Relaxed structures: HfS2 on ZrSSe

In the stack, the two sheets are strained by up to about 3% to share a cell.

The stack (Hf7S21Se7Zr7), relaxed in r2SCAN+rVV10:
42
Lattice="9.7432 0 0 -4.8716 8.4379 0 0 0 23.2437" pbc="T T F"
S 4.177 0.804 6.976
S 0.694 2.01 6.976
S 6.959 3.216 6.976
S 3.479 4.418 6.976
S 0 5.625 6.978
S -3.478 6.832 6.976
S 2.784 8.035 6.976
Zr 0 0 8.39
Zr 6.263 1.205 8.387
Zr 2.784 2.412 8.388
Zr -0.696 3.616 8.389
Zr 5.569 4.821 8.388
Zr 2.088 6.027 8.389
Zr -1.392 7.233 8.389
Se 2.086 0.405 10.021
Se 8.348 1.605 10.028
Se 4.873 2.813 10.032
Se 1.391 4.018 10.033
Se -2.085 5.225 10.029
Se 4.178 6.425 10.021
Se 0.696 7.634 10.032
S 5.878 0.974 13.389
S -0.384 2.181 13.394
S 3.095 3.383 13.389
S 6.57 4.589 13.393
S 0.309 5.794 13.388
S 3.788 7.005 13.4
S -2.472 8.203 13.399
Hf 0.31 0.17 14.806
Hf 3.79 1.376 14.805
Hf 7.269 2.581 14.806
Hf 1.006 3.786 14.806
Hf 4.486 4.991 14.806
Hf -1.778 6.197 14.806
Hf 1.702 7.403 14.806
S 7.964 0.574 16.219
S 1.703 1.777 16.22
S 5.18 2.981 16.22
S -1.082 4.188 16.22
S 2.398 5.394 16.219
S 5.88 6.598 16.219
S -0.384 7.804 16.219
